Relaxed structures: amorphous Fe42B31Co14P13

A learned potential made each cell by melting and quenching, and DFT then relaxed it at 0 K.

A cell of the glass, with its volume free (31 B, 14 Co, 42 Fe and 13 P atoms), relaxed in r2SCAN:
100
Lattice="9.8693 0 0 0 9.8693 0 0 0 9.8693" pbc="T T T"
B 9.478 0.427 0.041
B 6.277 6.032 0.103
P 5.125 9.745 0.067
Co 7.366 0.297 0.195
Co 2.404 2.955 0.229
Fe 2.939 0.435 0.519
B 3.122 6.733 0.733
Fe 8.962 8.281 0.675
Fe 0.997 6.9 0.848
Co 9.794 2.231 0.939
Fe 0.074 4.628 1.109
Co 6.246 4.13 1.195
B 4.191 3.885 1.339
Fe 6.288 8.057 1.288
B 3.993 8.218 1.334
P 1.062 9.36 1.306
P 7.661 2.233 1.634
Fe 7.997 6.275 1.589
Fe 4.823 6.047 1.817
Fe 2.449 5.059 2.035
B 1.31 3.103 2.1
Fe 8.986 0.338 2.225
P 3.308 2.293 2.153
B 7.942 8.426 2.443
Fe 3.995 0.111 2.543
B 0.213 6.037 2.732
Fe 6.64 0.37 2.823
B 4.88 8.099 2.833
Fe 1.539 1.021 2.94
Fe 2.912 7.318 2.932
Fe 0.46 8.119 2.997
B 0.663 4.362 3.158
P 6.643 5.054 3.222
Fe 9.518 2.559 3.387
Fe 4.544 3.979 3.392
B 6.54 8.199 3.522
Fe 6.858 2.789 3.619
P 5.059 1.575 3.835
B 3.32 5.604 3.915
Fe 2.297 3.364 4.023
Fe 8.714 4.894 3.998
B 9.788 0.479 4.111
B 8.101 1.136 4.118
Fe 5.185 6.571 4.115
P 2.266 9.083 4.118
B 9.314 6.865 4.213
Fe 8.353 8.844 4.351
Co 1.334 5.718 4.505
Co 5.026 9.172 4.613
Fe 3.26 1.087 4.999
B 0.391 3.743 5.004
Fe 7.529 6.49 5.344
B 6.627 8.295 5.325
Fe 5.901 4.574 5.413
Co 0.838 1.657 5.465
Fe 8.286 2.79 5.534
Co 0.661 8.068 5.474
P 3.827 3.131 5.737
Fe 3.263 7.87 5.828
B 9.534 9.863 5.774
Fe 6.945 0.637 5.852
Fe 3.66 5.494 6.01
B 5.326 6.848 6.061
P 4.64 0.442 6.489
Co 1.845 3.91 6.502
Fe 9.476 5.068 6.577
P 1.482 6.382 6.589
B 0.124 2.981 6.753
B 7.517 4.878 6.812
Fe 8.259 8.53 6.759
P 1.545 9.616 6.773
Fe 5.759 8.528 7.191
Co 6.388 3.368 7.269
B 8.026 6.493 7.327
B 7.471 1.806 7.455
B 4.314 7.053 7.485
Fe 9.327 1.114 7.628
B 8.441 3.406 7.571
Fe 2.03 1.691 7.699
Co 6.04 5.906 7.76
Co 3.935 3.26 7.88
B 7.369 0.028 7.998
Fe 9.797 7.217 8.115
Co 3.516 9.372 8.108
Fe 5.673 1.183 8.261
P 2.309 4.56 8.537
Fe 2.491 6.826 8.521
Fe 0.317 3.532 8.715
B 8.822 9.175 8.694
B 3.693 1.525 8.858
Fe 7.314 7.658 8.952
Fe 1.132 9.236 8.952
Fe 8.276 5.267 9.121
P 5.582 3.251 9.236
B 0.623 5.569 9.161
B 0.935 1.519 9.326
Co 7.734 2.685 9.342
Fe 4.804 7.478 9.373
Fe 4.206 5.092 9.621
B 2.799 8.293 9.86

A cell of the glass, with its volume free (31 B, 14 Co, 42 Fe and 13 P atoms), relaxed in r2SCAN:
100
Lattice="9.8734 0 0 0 9.8734 0 0 0 9.8734" pbc="T T T"
B 0.959 2.187 0.14
Fe 5.297 3.016 0.094
Co 7.359 1.434 0.156
Fe 9.195 3.516 0.275
Fe 7.057 5.339 0.477
Fe 1.162 7.679 0.454
Fe 8.718 9.085 0.457
B 3.223 3.031 0.614
Co 1.415 5.063 0.629
B 7.072 7.678 0.58
B 4.278 9.3 0.749
B 8.679 6.979 0.775
B 3.982 1.304 0.88
Co 3.921 4.928 0.91
B 2.522 9.48 0.885
Co 6.252 9.321 1.411
B 0.867 9.537 1.442
Fe 9.452 1.381 1.593
Co 2.083 1.525 1.63
Fe 3.406 7.596 1.61
B 0.903 3.293 1.721
B 5.502 4.445 1.931
Fe 7.147 3.09 1.955
B 2.536 3.997 1.971
Fe 9.096 5.313 2.035
Fe 4.226 2.743 2.418
P 1.493 6.328 2.382
B 9.204 3.268 2.494
Fe 9.814 7.949 2.526
P 5.871 1.25 2.602
B 6.969 5.19 2.571
Fe 7.532 7.295 2.607
P 8.175 9.692 2.591
Fe 3.916 0.103 2.659
Co 5.236 6.408 2.662
B 3.933 4.719 3.007
B 0.709 2.363 3.244
Fe 0.797 0.222 3.467
P 3.926 8.139 3.818
P 2.726 1.618 3.906
Fe 8.686 1.78 3.917
Fe 2.104 3.817 4.003
Fe 8.121 4.197 4.035
Co 3.023 6.214 3.956
Fe 6.109 8.903 4.009
B 6.698 2.376 4.113
Fe 5.698 4.184 4.061
B 6.742 5.966 4.078
Fe 0.477 5.766 4.326
P 0.808 8.125 4.629
Fe 8.587 8.892 4.558
Fe 4.849 1.377 4.725
B 0.113 3.645 4.724
B 3.895 4.568 4.798
B 7.479 7.26 4.841
Co 2.597 9.592 5.109
Fe 0.987 1.932 5.418
Fe 5.291 7.097 5.443
Fe 6.91 0.952 5.681
B 6.567 3.209 5.715
B 9.089 4.858 5.739
P 9.048 0.743 5.869
Fe 7.197 5.457 5.993
Co 1.96 7.006 6.041
B 5.531 9.295 6.028
Fe 3.066 2.945 6.089
B 2.994 5.275 6.098
Fe 8.57 2.93 6.289
Fe 9.305 6.861 6.341
Fe 1.019 4.479 6.559
Fe 4.974 4.49 6.565
Fe 7.277 8.34 6.604
P 3.763 8.439 6.571
Co 0.53 9.194 6.559
Fe 4.299 0.693 7.017
P 2.018 0.794 7.138
Co 3.86 6.545 7.543
B 6.29 0.141 7.591
Co 6.526 2.288 7.703
P 6.025 6.383 7.678
P 4.475 2.763 7.876
Fe 8.344 0.328 7.951
Fe 0.635 2.554 8.01
Fe 8.544 4.718 7.963
Fe 1.19 6.359 8.193
P 9.727 8.192 8.338
B 8.376 2.56 8.409
Fe 2.8 4.284 8.406
B 0.611 4.474 8.728
Co 7.797 7.181 8.704
Fe 3.183 8.82 8.837
Fe 2.838 1.749 9.014
Fe 0.96 0.127 9.175
B 6.833 9.155 9.197
Fe 5.199 0.549 9.254
B 9.307 1.471 9.421
B 7.222 3.439 9.431
P 3.089 6.46 9.518
B 9.398 5.665 9.724
Co 5.232 7.558 9.65

A cell of the glass, with its volume free (31 B, 14 Co, 42 Fe and 13 P atoms), relaxed in r2SCAN:
100
Lattice="9.8574 0 0 0 9.8574 0 0 0 9.8574" pbc="T T T"
B 4.366 5.705 0.078
P 1.943 3.173 0.334
Fe 5.868 1.772 0.4
B 3.213 6.95 0.392
P 4.302 0.252 0.472
Fe 4.301 3.687 0.488
Fe 0.039 4.752 0.484
B 0.311 0.051 0.571
B 6.039 5.229 0.567
Fe 8.782 8.481 0.662
Fe 2.178 0.493 1.202
Fe 1.426 7.626 1.213
P 7.861 2.279 1.439
Co 2.588 5.192 1.432
B 9.36 6.581 1.355
Fe 0.231 2.119 1.597
Fe 3.912 8.409 1.766
Co 6.395 8.267 1.993
B 4.544 2.348 2.131
B 0.882 3.961 2.143
Fe 4.813 5.979 2.082
P 7.023 6.171 2.077
Fe 6.204 3.767 2.297
Co 2.539 2.795 2.457
B 4.118 4.127 2.622
Fe 8.619 4.181 2.556
P 7.99 9.538 2.552
Fe 6.168 1.134 2.663
Co 0.252 9.494 2.68
B 2.208 8.918 2.846
Co 0.536 5.835 2.866
B 1.262 1.265 3.108
Co 3.63 0.682 3.223
Co 2.7 6.914 3.308
B 5.161 9.267 3.343
Fe 8.557 7.418 3.363
B 0.874 7.756 3.366
P 2.333 4.689 3.583
Fe 8.674 1.557 3.789
B 3.615 8.582 3.912
Fe 5.327 7.319 3.965
Fe 4.475 2.806 4.178
Fe 0.602 3.417 4.189
B 2.261 1.856 4.317
Fe 6.908 5.305 4.29
B 9.202 5.251 4.459
Fe 6.851 9.363 4.483
B 5.237 0.881 4.605
Fe 4.127 5.267 4.584
B 8.409 3.682 4.76
B 0.671 1.282 4.853
Fe 6.785 2.356 5.027
B 7.043 7.424 5.043
Fe 1.934 9.451 4.955
B 3.54 7.23 5.145
B 3.511 1.098 5.174
Fe 1.323 6.014 5.228
Fe 9.299 9.396 5.291
Co 8.639 6.58 5.825
Co 4.523 9.118 5.753
B 7.794 0.69 5.922
P 5.432 4.017 5.868
B 6.111 0.562 6.16
Fe 9.247 2.238 6.243
Fe 2.019 2.125 6.318
P 0.498 7.799 6.346
B 3.177 5.949 6.362
Fe 5.406 6.463 6.362
Fe 4.666 1.855 6.582
Co 7.513 4.263 6.58
P 1.559 4.307 6.725
Fe 2.594 7.904 6.785
Fe 6.859 8.513 6.821
P 3.111 0.206 7.171
Co 3.71 4.183 7.196
B 8.648 0.281 7.404
Fe 7.085 1.808 7.585
P 7.399 6.309 7.608
B 4.741 8.102 7.572
Fe 0.837 0.192 7.687
Fe 9.48 5.2 7.882
B 8.625 3.18 8.012
Fe 8.917 8 7.998
Fe 3.738 6.558 8.245
Fe 5.313 0.013 8.295
Co 0.705 2.935 8.298
P 5.203 2.919 8.439
Fe 5.729 5.172 8.473
Fe 3.087 1.73 8.802
B 1.86 7.221 8.95
Fe 1.913 5.191 8.977
P 7.424 9.489 9.001
Co 2.858 8.901 9.106
Co 8.796 1.366 9.343
B 0.695 8.525 9.257
B 0.133 6.824 9.441
B 1.017 1.372 9.545
Fe 7.308 3.71 9.51
Fe 5.333 7.759 9.719
Fe 7.9 6.14 9.8

A cell of the glass, with its volume free (31 B, 14 Co, 42 Fe and 13 P atoms), relaxed in r2SCAN:
100
Lattice="9.8931 0 0 0 9.8931 0 0 0 9.8931" pbc="T T T"
Fe 2.899 7.406 0.016
B 3.676 0.003 0.067
B 1.524 3.417 0.245
Fe 1.459 9.428 0.343
Fe 5.997 4.76 0.54
Fe 0.147 7.336 0.454
Co 7.496 8.291 0.52
Fe 6.137 2.254 0.588
B 4.189 1.623 0.683
Co 5.089 7.362 0.976
Fe 8.002 0.81 1.154
P 3.928 5.534 1.209
Co 3.392 3.378 1.276
Fe 1.609 5.396 1.343
Fe 5.411 9.882 1.274
Co 8.161 5.938 1.425
P 0.266 0.98 1.708
Co 8.203 3.394 1.749
B 1.714 7.682 1.727
Fe 3.266 9.034 1.933
Fe 0.944 3.084 2.211
B 4.754 2.235 2.298
B 6.178 3.303 2.312
B 9.658 4.829 2.29
P 8.503 7.907 2.499
B 6.926 4.806 2.617
B 6.493 1.591 2.679
B 2.787 4.536 2.845
Fe 6.374 6.788 2.839
Fe 0.354 6.752 2.889
Co 0.992 9.181 2.894
Fe 4.887 4.612 3.13
Fe 3.033 6.667 3.072
Fe 7.009 9.351 3.123
P 4.949 8.418 3.281
Fe 8.658 1.489 3.397
P 2.427 0.663 3.638
Co 4.707 0.755 3.606
Fe 2.99 2.718 3.658
B 9.23 3.582 3.712
Fe 8.458 5.611 3.87
Co 7.159 3.292 4.095
Fe 1.135 4.864 4.178
B 6.772 1.112 4.374
B 1.481 7.292 4.4
B 3.34 4.765 4.518
Fe 3.08 8.605 4.639
P 0.005 0.239 4.678
Fe 0.741 2.37 4.82
P 6.533 5.32 4.836
Fe 4.832 6.75 4.926
Fe 7.455 7.649 5.118
B 7.812 9.782 5.118
B 4.059 2.821 5.274
Co 5.577 9.348 5.359
Co 3.265 0.949 5.713
Fe 9.814 6.731 5.677
Fe 5.738 1.949 5.809
Fe 8.822 4.325 5.824
Co 2.646 6.215 5.803
Fe 8.398 1.918 5.934
Fe 2.347 3.632 6.04
B 1.501 8.015 5.958
Fe 4.916 4.423 6.1
B 6.915 3.616 6.184
Fe 9.374 9.071 6.499
B 1.644 9.559 6.6
B 0.399 3.249 6.717
P 5.686 7.757 6.788
B 4.987 0.511 7.069
Fe 3.486 8.433 7.06
Co 7.04 0.189 7.206
Co 1.026 1.473 7.308
B 3.382 4.994 7.292
Fe 1.032 5.134 7.379
Fe 3.836 2.463 7.464
P 8.867 5.774 7.547
B 2.679 6.476 7.937
Fe 7.494 7.47 7.89
Fe 6.262 2.646 8.022
Fe 6.845 4.931 7.989
Co 1.236 7.913 7.99
P 8.979 0.864 8.143
B 3.769 0.323 8.204
B 4.773 4.258 8.239
B 1.216 3.266 8.343
Fe 4.791 6.346 8.341
B 2.089 9.8 8.262
P 9.154 8.59 8.798
Fe 5.231 8.776 8.857
B 1.349 6.199 9.143
Fe 2.819 4.668 9.169
P 6.684 0.437 9.313
Fe 2.552 1.716 9.33
B 4.479 2.965 9.403
B 8.308 6.419 9.425
P 7.937 3.258 9.463
B 6.529 6.698 9.576
Fe 9.844 2.123 9.748
Fe 9.731 4.758 9.65
